Relaxed structures from a DFT study of these cases:
- bis(ethylbenzene)molybdenum adsorbed on a full inhibitor layer of bis(dimethylamino)dimethylsilane (bound by SiMe2(NMe2)2 → SiC4H12N* + C2H6N*; 1.1 per nm²) on bare TiN(100)
- the reaction Mo(PhEt)2 → C16H19Mo* + H* (by C-H scission, on the surface's metal atoms; Mo(PhEt)2 = bis(ethylbenzene)molybdenum) at a full inhibitor layer of bis(dimethylamino)dimethylsilane (bound by SiMe2(NMe2)2 → SiC4H12N* + C2H6N*; 1.1 per nm²) on bare TiN(100)
- the reaction [C2H6N]* + Mo(PhEt)2 → [C2H6N]Mo(PhEt)* + PhEt (Mo(PhEt)2 = bis(ethylbenzene)molybdenum) at a full inhibitor layer of bis(dimethylamino)dimethylsilane (bound by SiMe2(NMe2)2 → SiC4H12N* + C2H6N*; 1.1 per nm²) on bare TiN(100)
- the reaction Mo(PhEt)2 → Mo(PhEt)* + PhEt* (Mo(PhEt)2 = bis(ethylbenzene)molybdenum) at a full inhibitor layer of bis(dimethylamino)dimethylsilane (bound by SiMe2(NMe2)2 → SiC4H12N* + C2H6N*; 1.1 per nm²) on bare TiN(100)
- bis(ethylbenzene)molybdenum adsorbed on a full inhibitor layer of bis(dimethylamino)dimethylsilane (bound by SiMe2(NMe2)2 → SiC4H12N* + C2H6N*; 1.1 per nm²), less one molecule per cell, on bare TiN(100)
- the reaction Mo(PhEt)2 → Mo(PhEt)* + PhEt* (Mo(PhEt)2 = bis(ethylbenzene)molybdenum) at a full inhibitor layer of bis(dimethylamino)dimethylsilane (bound by SiMe2(NMe2)2 → SiC4H12N* + C2H6N*; 1.1 per nm²), less one molecule per cell, on bare TiN(100)
- the reaction Mo(PhEt)2 → C16H19Mo* + H* (by C-H scission, on the surface's metal atoms; Mo(PhEt)2 = bis(ethylbenzene)molybdenum) at a full inhibitor layer of bis(dimethylamino)dimethylsilane (bound by SiMe2(NMe2)2 → SiC4H12N* + C2H6N*; 1.1 per nm²), less one molecule per cell, on bare TiN(100)
- the reaction [C2H6N]* + Mo(PhEt)2 → [C2H6N]Mo(PhEt)* + PhEt (Mo(PhEt)2 = bis(ethylbenzene)molybdenum) at a full inhibitor layer of bis(dimethylamino)dimethylsilane (bound by SiMe2(NMe2)2 → SiC4H12N* + C2H6N*; 1.1 per nm²), less one molecule per cell, on bare TiN(100)

They can include metastable forms and reference structures, such as a clean host or a free molecule. Learned potentials proposed many of the starting structures, and made any amorphous part.

A slab (C22H38MoN82SiTi80), relaxed in r2SCAN+rVV10 with the first 80 atoms held:
224
Lattice="13.3585 0 0 0 13.3585 0 0 0 27.5" pbc="T T F"
N 0 0 6
N 6.679 0 6
Ti 4.676 0.668 6
Ti 11.355 0.668 6
N 2.672 1.336 6
N 9.351 1.336 6
Ti 0.668 2.004 6
Ti 7.347 2.004 6
N 5.343 2.672 6
N 12.023 2.672 6
Ti 3.34 3.34 6
Ti 10.019 3.34 6
N 1.336 4.008 6
N 8.015 4.008 6
Ti 6.011 4.676 6
Ti 12.691 4.676 6
N 4.008 5.343 6
N 10.687 5.343 6
Ti 2.004 6.011 6
Ti 8.683 6.011 6
N 0 6.679 6
N 6.679 6.679 6
Ti 4.676 7.347 6
Ti 11.355 7.347 6
N 2.672 8.015 6
N 9.351 8.015 6
Ti 0.668 8.683 6
Ti 7.347 8.683 6
N 5.343 9.351 6
N 12.023 9.351 6
Ti 3.34 10.019 6
Ti 10.019 10.019 6
N 1.336 10.687 6
N 8.015 10.687 6
Ti 6.011 11.355 6
Ti 12.691 11.355 6
N 4.008 12.023 6
N 10.687 12.023 6
Ti 2.004 12.691 6
Ti 8.683 12.691 6
Ti 0 0 8.112
Ti 6.679 0 8.112
N 4.676 0.668 8.112
N 11.355 0.668 8.112
Ti 2.672 1.336 8.112
Ti 9.351 1.336 8.112
N 0.668 2.004 8.112
N 7.347 2.004 8.112
Ti 5.343 2.672 8.112
Ti 12.023 2.672 8.112
N 3.34 3.34 8.112
N 10.019 3.34 8.112
Ti 1.336 4.008 8.112
Ti 8.015 4.008 8.112
N 6.011 4.676 8.112
N 12.691 4.676 8.112
Ti 4.008 5.343 8.112
Ti 10.687 5.343 8.112
N 2.004 6.011 8.112
N 8.683 6.011 8.112
Ti 0 6.679 8.112
Ti 6.679 6.679 8.112
N 4.676 7.347 8.112
N 11.355 7.347 8.112
Ti 2.672 8.015 8.112
Ti 9.351 8.015 8.112
N 0.668 8.683 8.112
N 7.347 8.683 8.112
Ti 5.343 9.351 8.112
Ti 12.023 9.351 8.112
N 3.34 10.019 8.112
N 10.019 10.019 8.112
Ti 1.336 10.687 8.112
Ti 8.015 10.687 8.112
N 6.011 11.355 8.112
N 12.691 11.355 8.112
Ti 4.008 12.023 8.112
Ti 10.687 12.023 8.112
N 2.004 12.691 8.112
N 8.683 12.691 8.112
Ti 4.695 0.66 10.217
Ti 11.356 0.665 10.21
N 2.673 1.329 10.239
N 9.351 1.339 10.231
Ti 0.661 2.021 10.213
Ti 7.334 1.989 10.231
N 5.342 2.668 10.236
Ti 3.341 3.329 10.22
Ti 10.036 3.349 10.206
N 8.016 4.007 10.234
Ti 6.005 4.671 10.223
N 4.007 5.353 10.236
Ti 1.994 6.007 10.211
Ti 8.688 6.017 10.21
N 6.68 6.679 10.236
Ti 11.366 7.342 10.225
Ti 4.688 7.373 10.203
N 2.672 8.016 10.234
N 9.344 8.021 10.239
Ti 0.658 8.694 10.22
Ti 7.309 8.699 10.216
N 12.021 9.35 10.238
Ti 3.377 10.015 10.23
Ti 10.03 10.016 10.223
N 1.342 10.683 10.242
N 8.016 10.685 10.235
Ti 12.685 11.345 10.211
Ti 6 11.353 10.24
N 4.008 12.024 10.238
N 10.682 12.023 10.233
Ti 2.011 12.683 10.231
Ti 8.66 12.693 10.232
N 0.001 13.355 10.236
N 6.677 13.352 10.241
N 12.022 2.674 10.251
N 1.335 4.012 10.257
Ti 12.688 4.68 10.321
N 10.688 5.347 10.258
N 0.003 6.681 10.262
N 5.345 9.354 10.26
Ti 2.588 1.348 12.221
Ti 9.351 1.349 12.216
Ti 5.363 2.767 12.233
Ti 8.019 4.001 12.22
Ti 4.002 5.358 12.221
Ti 6.676 6.662 12.226
Ti 2.69 8.025 12.222
Ti 9.35 8.026 12.222
Ti 1.309 10.687 12.24
Ti 8.016 10.675 12.22
Ti 3.971 11.929 12.24
Ti 10.675 12.028 12.231
Ti 0 13.33 12.222
Ti 12.005 2.606 12.315
N 9.988 3.326 12.334
Ti 1.402 4.013 12.305
N 12.692 4.688 12.348
Ti 10.621 5.368 12.311
Ti 0.028 6.747 12.299
N 4.673 7.329 12.326
Ti 12.012 9.369 12.266
Ti 6.8 13.342 12.314
N 11.353 0.657 12.388
N 0.68 1.967 12.352
N 7.347 2.014 12.37
N 3.344 3.34 12.392
N 6.01 4.685 12.401
N 2.032 6.034 12.355
N 8.677 6.02 12.395
N 11.335 7.375 12.354
N 0.676 8.692 12.356
N 7.354 8.679 12.354
N 3.337 10.017 12.377
N 10.006 10.017 12.378
N 6.014 11.357 12.351
N 12.686 11.356 12.352
N 2 12.689 12.388
N 8.7 12.684 12.397
Ti 5.372 9.325 12.54
N 4.656 0.676 12.684
Mo 12.628 4.511 14.253
Si 4.896 0.546 14.394
N 5.358 9.139 14.529
N 6.602 0.061 14.649
H 3.274 9.029 14.671
H 3.929 11.58 14.747
H 10.141 11.88 14.797
H 7.312 2.043 14.871
H 5.164 3.023 14.895
H 7.43 9.183 14.887
H 6.198 11.344 14.87
H 8.539 0.783 15.039
H 9.287 3.329 14.974
H 10.596 9.501 15.049
H 12.296 7.69 15.063
H 7.896 11.821 15.072
H 2.763 12.863 15.112
H 11.412 13.081 15.05
H 3.54 2.444 15.222
H 4.116 7.547 15.196
C 4.166 8.655 15.181
C 11.641 9.738 15.226
C 3.818 12.587 15.177
C 7.497 1.047 15.263
C 4.597 2.168 15.286
C 12.59 8.719 15.25
C 6.513 8.768 15.311
C 6.857 12.112 15.271
H 11.337 1.999 15.382
H 9.202 5.033 15.398
H 6.649 7.667 15.36
C 12.01 11.07 15.444
H 0.478 2.077 15.54
H 1.305 8.23 15.523
C 0.567 9.025 15.508
C 10.979 12.16 15.454
C 11.835 2.923 15.658
C 9.566 4.059 15.744
C 0.946 10.343 15.72
C 13.351 11.36 15.68
C 13.256 2.963 15.762
C 11.062 4.1 15.844
H 0.291 12.391 15.848
H 1.983 10.586 15.92
C 0.551 4.177 16.123
H 1.63 4.216 16.192
C 11.732 5.314 16.188
H 4.105 8.988 16.231
H 4.085 12.482 16.234
H 4.864 2.072 16.343
C 13.144 5.344 16.344
H 11.147 6.213 16.336
H 7.383 1.061 16.355
H 6.428 9.116 16.353
H 6.734 12.162 16.362
H 0.279 6.276 16.585
C 10.432 12.418 16.861
H 9.702 13.229 16.861
H 7.813 3.685 16.982
C 8.902 3.699 17.074
H 9.95 11.522 17.258
H 9.23 2.715 17.418
H 11.244 12.694 17.536
H 9.167 4.423 17.846

A slab (C6H18N82SiTi80), relaxed in r2SCAN+rVV10 with the first 80 atoms held:
187
Lattice="13.3585 0 0 0 13.3585 0 0 0 25" pbc="T T F"
N 0 0 6
N 6.679 0 6
Ti 4.676 0.668 6
Ti 11.355 0.668 6
N 2.672 1.336 6
N 9.351 1.336 6
Ti 0.668 2.004 6
Ti 7.347 2.004 6
N 5.343 2.672 6
N 12.023 2.672 6
Ti 3.34 3.34 6
Ti 10.019 3.34 6
N 1.336 4.008 6
N 8.015 4.008 6
Ti 6.011 4.676 6
Ti 12.691 4.676 6
N 4.008 5.343 6
N 10.687 5.343 6
Ti 2.004 6.011 6
Ti 8.683 6.011 6
N 0 6.679 6
N 6.679 6.679 6
Ti 4.676 7.347 6
Ti 11.355 7.347 6
N 2.672 8.015 6
N 9.351 8.015 6
Ti 0.668 8.683 6
Ti 7.347 8.683 6
N 5.343 9.351 6
N 12.023 9.351 6
Ti 3.34 10.019 6
Ti 10.019 10.019 6
N 1.336 10.687 6
N 8.015 10.687 6
Ti 6.011 11.355 6
Ti 12.691 11.355 6
N 4.008 12.023 6
N 10.687 12.023 6
Ti 2.004 12.691 6
Ti 8.683 12.691 6
Ti 0 0 8.112
Ti 6.679 0 8.112
N 4.676 0.668 8.112
N 11.355 0.668 8.112
Ti 2.672 1.336 8.112
Ti 9.351 1.336 8.112
N 0.668 2.004 8.112
N 7.347 2.004 8.112
Ti 5.343 2.672 8.112
Ti 12.023 2.672 8.112
N 3.34 3.34 8.112
N 10.019 3.34 8.112
Ti 1.336 4.008 8.112
Ti 8.015 4.008 8.112
N 6.011 4.676 8.112
N 12.691 4.676 8.112
Ti 4.008 5.343 8.112
Ti 10.687 5.343 8.112
N 2.004 6.011 8.112
N 8.683 6.011 8.112
Ti 0 6.679 8.112
Ti 6.679 6.679 8.112
N 4.676 7.347 8.112
N 11.355 7.347 8.112
Ti 2.672 8.015 8.112
Ti 9.351 8.015 8.112
N 0.668 8.683 8.112
N 7.347 8.683 8.112
Ti 5.343 9.351 8.112
Ti 12.023 9.351 8.112
N 3.34 10.019 8.112
N 10.019 10.019 8.112
Ti 1.336 10.687 8.112
Ti 8.015 10.687 8.112
N 6.011 11.355 8.112
N 12.691 11.355 8.112
Ti 4.008 12.023 8.112
Ti 10.687 12.023 8.112
N 2.004 12.691 8.112
N 8.683 12.691 8.112
Ti 4.692 0.663 10.222
Ti 11.356 0.667 10.213
N 2.678 1.331 10.241
N 9.354 1.338 10.234
Ti 0.671 2.003 10.222
Ti 7.339 1.991 10.235
N 5.343 2.669 10.238
N 12.022 2.673 10.237
Ti 3.341 3.328 10.225
Ti 10.019 3.343 10.212
N 1.334 4.009 10.237
N 8.015 4.01 10.236
Ti 6.006 4.671 10.226
Ti 12.688 4.68 10.218
N 10.687 5.346 10.237
N 4.007 5.351 10.238
Ti 2.005 6.011 10.217
Ti 8.688 6.019 10.217
N 0.003 6.68 10.239
N 6.679 6.68 10.238
Ti 11.359 7.347 10.221
Ti 4.682 7.373 10.208
N 2.67 8.016 10.236
N 9.342 8.019 10.24
Ti 0.665 8.686 10.219
Ti 7.311 8.696 10.22
N 12.022 9.351 10.236
Ti 3.374 10.012 10.23
Ti 10.022 10.013 10.217
N 1.342 10.684 10.238
N 8.015 10.686 10.239
Ti 6.003 11.352 10.242
Ti 12.688 11.354 10.209
N 4.009 12.024 10.239
N 10.682 12.023 10.238
Ti 2.011 12.69 10.231
Ti 8.663 12.698 10.234
N 6.677 13.353 10.243
N 13.357 13.356 10.237
N 5.344 9.353 10.262
Ti 2.581 1.367 12.23
Ti 9.375 1.357 12.225
Ti 12.032 2.672 12.23
Ti 5.36 2.768 12.234
Ti 1.335 4.024 12.227
Ti 8.032 4.013 12.223
Ti 3.987 5.349 12.224
Ti 10.685 5.343 12.229
Ti 0.002 6.68 12.231
Ti 6.678 6.664 12.228
Ti 2.671 8.02 12.229
Ti 9.355 8.011 12.226
Ti 12.021 9.354 12.229
Ti 1.309 10.687 12.222
Ti 8.018 10.67 12.226
Ti 3.971 11.931 12.24
Ti 10.679 12.026 12.229
Ti 13.346 13.346 12.227
N 4.667 7.324 12.328
Ti 6.808 13.345 12.315
N 11.359 0.67 12.385
N 0.662 2.007 12.398
N 7.353 2.017 12.372
N 3.334 3.343 12.387
N 10.026 3.345 12.388
N 6.011 4.683 12.402
N 12.69 4.682 12.385
N 1.999 6.017 12.387
N 8.688 6.015 12.388
N 11.354 7.347 12.384
N 0.662 8.684 12.387
N 7.355 8.676 12.363
N 3.328 10.016 12.371
N 10.02 10.011 12.389
N 6.014 11.357 12.351
N 12.685 11.353 12.384
N 1.996 12.691 12.386
N 8.709 12.687 12.399
Ti 5.358 9.324 12.54
N 4.657 0.678 12.686
Si 4.906 0.531 14.395
N 5.28 9.15 14.529
N 6.617 0.055 14.648
H 3.185 9.087 14.679
H 3.947 11.557 14.74
H 7.359 2.029 14.863
H 5.166 3.005 14.897
H 7.35 9.15 14.906
H 6.21 11.338 14.854
H 7.913 11.809 15.046
H 8.557 0.744 15.072
H 2.78 12.834 15.131
H 4.003 7.578 15.167
C 4.076 8.684 15.173
C 3.836 12.562 15.174
C 7.518 1.034 15.271
C 4.609 2.148 15.296
H 3.551 2.419 15.251
C 6.421 8.755 15.321
C 6.876 12.099 15.256
H 6.532 7.652 15.371
H 4.029 8.997 16.228
H 4.121 12.448 16.226
H 4.893 2.051 16.349
H 6.758 12.14 16.347
H 7.381 1.059 16.36
H 6.331 9.103 16.362

A slab (C6H18N82SiTi80), relaxed in r2SCAN+rVV10 with the first 80 atoms held:
187
Lattice="13.3585 0 0 0 13.3585 0 0 0 25" pbc="T T F"
N 0 0 6
N 6.679 0 6
Ti 4.676 0.668 6
Ti 11.355 0.668 6
N 2.672 1.336 6
N 9.351 1.336 6
Ti 0.668 2.004 6
Ti 7.347 2.004 6
N 5.343 2.672 6
N 12.023 2.672 6
Ti 3.34 3.34 6
Ti 10.019 3.34 6
N 1.336 4.008 6
N 8.015 4.008 6
Ti 6.011 4.676 6
Ti 12.691 4.676 6
N 4.008 5.343 6
N 10.687 5.343 6
Ti 2.004 6.011 6
Ti 8.683 6.011 6
N 0 6.679 6
N 6.679 6.679 6
Ti 4.676 7.347 6
Ti 11.355 7.347 6
N 2.672 8.015 6
N 9.351 8.015 6
Ti 0.668 8.683 6
Ti 7.347 8.683 6
N 5.343 9.351 6
N 12.023 9.351 6
Ti 3.34 10.019 6
Ti 10.019 10.019 6
N 1.336 10.687 6
N 8.015 10.687 6
Ti 6.011 11.355 6
Ti 12.691 11.355 6
N 4.008 12.023 6
N 10.687 12.023 6
Ti 2.004 12.691 6
Ti 8.683 12.691 6
Ti 0 0 8.112
Ti 6.679 0 8.112
N 4.676 0.668 8.112
N 11.355 0.668 8.112
Ti 2.672 1.336 8.112
Ti 9.351 1.336 8.112
N 0.668 2.004 8.112
N 7.347 2.004 8.112
Ti 5.343 2.672 8.112
Ti 12.023 2.672 8.112
N 3.34 3.34 8.112
N 10.019 3.34 8.112
Ti 1.336 4.008 8.112
Ti 8.015 4.008 8.112
N 6.011 4.676 8.112
N 12.691 4.676 8.112
Ti 4.008 5.343 8.112
Ti 10.687 5.343 8.112
N 2.004 6.011 8.112
N 8.683 6.011 8.112
Ti 0 6.679 8.112
Ti 6.679 6.679 8.112
N 4.676 7.347 8.112
N 11.355 7.347 8.112
Ti 2.672 8.015 8.112
Ti 9.351 8.015 8.112
N 0.668 8.683 8.112
N 7.347 8.683 8.112
Ti 5.343 9.351 8.112
Ti 12.023 9.351 8.112
N 3.34 10.019 8.112
N 10.019 10.019 8.112
Ti 1.336 10.687 8.112
Ti 8.015 10.687 8.112
N 6.011 11.355 8.112
N 12.691 11.355 8.112
Ti 4.008 12.023 8.112
Ti 10.687 12.023 8.112
N 2.004 12.691 8.112
N 8.683 12.691 8.112
Ti 4.692 0.666 10.229
Ti 11.356 0.667 10.211
N 2.677 1.332 10.241
N 9.353 1.338 10.234
Ti 0.67 2.003 10.222
Ti 7.336 1.992 10.237
N 5.343 2.669 10.234
N 12.022 2.673 10.237
Ti 3.343 3.328 10.225
Ti 10.019 3.342 10.213
N 1.334 4.009 10.237
N 8.016 4.01 10.236
Ti 6.006 4.668 10.23
Ti 12.687 4.681 10.217
N 10.686 5.345 10.237
N 4.007 5.351 10.237
Ti 2.004 6.011 10.217
Ti 8.687 6.02 10.216
N 0.003 6.681 10.239
N 6.679 6.68 10.239
Ti 11.359 7.346 10.221
Ti 4.682 7.374 10.208
N 2.67 8.015 10.235
N 9.343 8.019 10.241
Ti 0.664 8.686 10.22
Ti 7.312 8.696 10.219
N 12.022 9.351 10.237
Ti 3.372 10.01 10.227
Ti 10.02 10.013 10.217
N 1.341 10.684 10.238
N 8.015 10.685 10.239
Ti 6.003 11.35 10.239
Ti 12.688 11.354 10.212
N 4.008 12.024 10.241
N 10.682 12.022 10.238
Ti 2.008 12.691 10.229
Ti 8.663 12.698 10.235
N 6.677 13.353 10.244
N 13.356 13.357 10.236
N 5.344 9.353 10.261
Ti 2.577 1.363 12.23
Ti 9.375 1.356 12.225
Ti 12.032 2.673 12.23
Ti 5.361 2.771 12.238
Ti 1.334 4.024 12.227
Ti 8.034 4.015 12.223
Ti 10.686 5.343 12.23
Ti 3.985 5.351 12.223
Ti 0.003 6.68 12.233
Ti 6.677 6.666 12.229
Ti 2.672 8.021 12.229
Ti 9.355 8.011 12.227
Ti 12.021 9.354 12.23
Ti 1.31 10.689 12.223
Ti 8.018 10.667 12.226
Ti 3.972 11.934 12.235
Ti 10.678 12.025 12.23
Ti 13.344 13.345 12.228
N 4.666 7.324 12.326
Ti 6.807 13.339 12.316
N 11.358 0.67 12.384
N 0.661 2.006 12.399
N 7.353 2.016 12.371
N 3.331 3.343 12.383
N 10.026 3.345 12.389
N 6.011 4.686 12.402
N 12.689 4.682 12.387
N 2 6.018 12.388
N 8.689 6.014 12.388
N 11.355 7.348 12.386
N 0.661 8.685 12.386
N 7.355 8.675 12.363
N 3.328 10.018 12.37
N 10.02 10.011 12.389
N 6.013 11.356 12.353
N 12.685 11.353 12.387
N 1.997 12.69 12.388
N 8.709 12.685 12.4
Ti 5.356 9.327 12.542
N 4.655 0.675 12.681
Si 4.931 0.628 14.391
N 5.268 9.144 14.527
N 6.617 0.073 14.647
H 3.176 8.981 14.648
H 5.341 3.132 14.722
H 7.472 2.001 14.847
H 7.332 9.236 14.928
H 6.116 11.374 14.855
H 3.847 11.762 14.911
H 8.59 0.648 15.076
H 7.833 11.773 15.067
C 4.766 2.32 15.189
H 3.722 2.641 15.19
H 4.057 7.515 15.152
C 4.079 8.622 15.155
H 2.75 13.116 15.194
C 7.569 1.003 15.266
H 6.588 7.691 15.348
C 6.419 8.787 15.322
C 6.807 12.109 15.264
C 3.791 12.796 15.278
H 5.111 2.268 16.226
H 4.001 8.935 16.208
H 4.054 12.755 16.34
H 7.43 1.05 16.354
H 6.299 9.107 16.369
H 6.679 12.159 16.354

A slab (C22H38MoN82SiTi80), relaxed in r2SCAN+rVV10 with the first 80 atoms held:
224
Lattice="13.3585 0 0 0 13.3585 0 0 0 27.5" pbc="T T F"
N 0 0 6
N 6.679 0 6
Ti 4.676 0.668 6
Ti 11.355 0.668 6
N 2.672 1.336 6
N 9.351 1.336 6
Ti 0.668 2.004 6
Ti 7.347 2.004 6
N 5.343 2.672 6
N 12.023 2.672 6
Ti 3.34 3.34 6
Ti 10.019 3.34 6
N 1.336 4.008 6
N 8.015 4.008 6
Ti 6.011 4.676 6
Ti 12.691 4.676 6
N 4.008 5.343 6
N 10.687 5.343 6
Ti 2.004 6.011 6
Ti 8.683 6.011 6
N 0 6.679 6
N 6.679 6.679 6
Ti 4.676 7.347 6
Ti 11.355 7.347 6
N 2.672 8.015 6
N 9.351 8.015 6
Ti 0.668 8.683 6
Ti 7.347 8.683 6
N 5.343 9.351 6
N 12.023 9.351 6
Ti 3.34 10.019 6
Ti 10.019 10.019 6
N 1.336 10.687 6
N 8.015 10.687 6
Ti 6.011 11.355 6
Ti 12.691 11.355 6
N 4.008 12.023 6
N 10.687 12.023 6
Ti 2.004 12.691 6
Ti 8.683 12.691 6
Ti 0 0 8.112
Ti 6.679 0 8.112
N 4.676 0.668 8.112
N 11.355 0.668 8.112
Ti 2.672 1.336 8.112
Ti 9.351 1.336 8.112
N 0.668 2.004 8.112
N 7.347 2.004 8.112
Ti 5.343 2.672 8.112
Ti 12.023 2.672 8.112
N 3.34 3.34 8.112
N 10.019 3.34 8.112
Ti 1.336 4.008 8.112
Ti 8.015 4.008 8.112
N 6.011 4.676 8.112
N 12.691 4.676 8.112
Ti 4.008 5.343 8.112
Ti 10.687 5.343 8.112
N 2.004 6.011 8.112
N 8.683 6.011 8.112
Ti 0 6.679 8.112
Ti 6.679 6.679 8.112
N 4.676 7.347 8.112
N 11.355 7.347 8.112
Ti 2.672 8.015 8.112
Ti 9.351 8.015 8.112
N 0.668 8.683 8.112
N 7.347 8.683 8.112
Ti 5.343 9.351 8.112
Ti 12.023 9.351 8.112
N 3.34 10.019 8.112
N 10.019 10.019 8.112
Ti 1.336 10.687 8.112
Ti 8.015 10.687 8.112
N 6.011 11.355 8.112
N 12.691 11.355 8.112
Ti 4.008 12.023 8.112
Ti 10.687 12.023 8.112
N 2.004 12.691 8.112
N 8.683 12.691 8.112
Ti 4.692 0.67 10.185
Ti 11.355 0.667 10.213
N 9.351 1.337 10.235
Ti 0.671 1.998 10.227
Ti 7.333 1.992 10.24
N 5.343 2.67 10.219
N 12.023 2.668 10.237
Ti 3.347 3.323 10.223
Ti 10.021 3.339 10.214
N 1.334 4.004 10.237
N 8.018 4.01 10.226
Ti 6.01 4.672 10.216
Ti 12.682 4.669 10.212
N 4.005 5.347 10.222
N 10.686 5.343 10.229
Ti 1.998 6.009 10.204
Ti 8.693 6.019 10.215
N 6.679 6.683 10.224
N 13.355 6.677 10.226
Ti 11.357 7.346 10.21
Ti 4.668 7.375 10.202
N 9.344 8.021 10.239
Ti 0.672 8.691 10.206
Ti 7.323 8.696 10.21
N 12.02 9.354 10.229
Ti 10.014 10.019 10.22
N 8.011 10.69 10.242
Ti 12.694 11.358 10.214
N 10.682 12.024 10.242
Ti 2.017 12.684 10.242
Ti 8.658 12.7 10.247
N 0.002 13.356 10.243
N 6.672 -0.001 10.272
N 2.679 1.329 10.252
N 2.667 8.019 10.25
N 5.344 9.358 10.263
Ti 3.366 10.016 10.302
N 1.348 10.685 10.271
Ti 6.001 11.359 10.259
N 4.012 12.026 10.301
Ti 2.584 1.362 12.249
Ti 9.37 1.357 12.228
Ti 12.031 2.672 12.234
Ti 5.369 2.798 12.232
Ti 1.333 4.022 12.226
Ti 8.043 4.022 12.207
Ti 3.987 5.346 12.198
Ti 10.682 5.348 12.224
Ti 6.689 6.661 12.212
Ti 13.34 6.665 12.208
Ti 9.361 8.008 12.23
Ti 12.007 9.351 12.211
Ti 8.02 10.668 12.234
Ti 10.675 12.028 12.234
Ti 13.349 13.346 12.236
N 4.672 7.304 12.274
Ti 2.633 7.953 12.297
N 0.631 8.668 12.305
N 7.372 8.669 12.318
Ti 1.31 10.687 12.305
Ti 4.003 11.996 12.332
N 11.358 0.67 12.389
N 0.662 2.005 12.403
N 7.355 2.027 12.355
N 3.328 3.349 12.375
N 10.026 3.344 12.381
N 6.016 4.703 12.358
N 12.684 4.677 12.394
N 1.989 6.006 12.395
N 8.692 6.016 12.382
N 11.357 7.347 12.357
N 3.339 10.005 12.373
N 10.018 10.01 12.388
N 12.681 11.349 12.386
N 6.027 11.365 12.394
N 1.998 12.702 12.408
N 8.703 12.692 12.423
Ti 6.796 13.34 12.359
Ti 5.322 9.297 12.477
N 4.655 0.721 12.804
H 5.763 3.672 14.383
Si 5.014 1.119 14.453
N 5.469 8.86 14.519
Mo 3.377 9.636 14.462
H 0.305 10.366 14.575
H 6.69 10.552 14.624
H 7.765 2.165 14.665
H 4.789 6.864 14.66
H 6.576 7.054 14.653
H 0.882 7.911 14.662
N 6.61 0.398 14.814
H 8.944 4.33 14.775
C 5.154 2.948 14.934
H 11.409 5.941 14.853
H 4.152 3.37 15.039
C 5.609 7.492 14.992
H 7.499 9.033 15.044
H 8.659 0.706 15.137
C 6.562 9.601 15.129
C 1.188 10.017 15.106
H 11.339 3.769 15.223
H 11.83 8.325 15.242
C 1.518 8.636 15.157
C 7.715 1.254 15.255
H 2.613 6.148 15.281
H 2.76 0.977 15.407
C 10.724 6.503 15.484
H 5.706 11.976 15.499
C 3.725 0.517 15.643
H 1.838 12.007 15.628
H 3.609 12.798 15.561
H 10.277 2.457 15.712
C 10.97 7.853 15.707
C 2.058 10.953 15.717
C 9.341 4.413 15.8
H 7.459 12.084 15.765
C 6.522 12.646 15.765
H 5.604 2.894 15.932
C 10.551 3.492 15.927
C 2.569 8.153 16.006
C 9.632 5.863 16.074
H 5.664 7.457 16.09
C 2.669 6.673 16.245
H 6.385 9.791 16.2
H 7.619 1.519 16.318
H 8.54 4.078 16.465
C 10.134 8.589 16.538
C 3.125 10.493 16.557
H 3.973 0.777 16.676
H 0.566 6.384 16.722
H 3.638 6.429 16.687
C 3.319 9.107 16.733
H 10.332 9.639 16.717
H 6.352 13.014 16.787
H 10.97 3.537 16.934
C 8.8 6.616 16.904
C 9.049 7.962 17.14
H 3.759 11.201 17.074
C 1.546 6.17 17.155
H 1.619 5.091 17.309
H 4.154 8.765 17.337
H 7.946 6.135 17.372
H 8.391 8.525 17.792
H 1.587 6.659 18.131
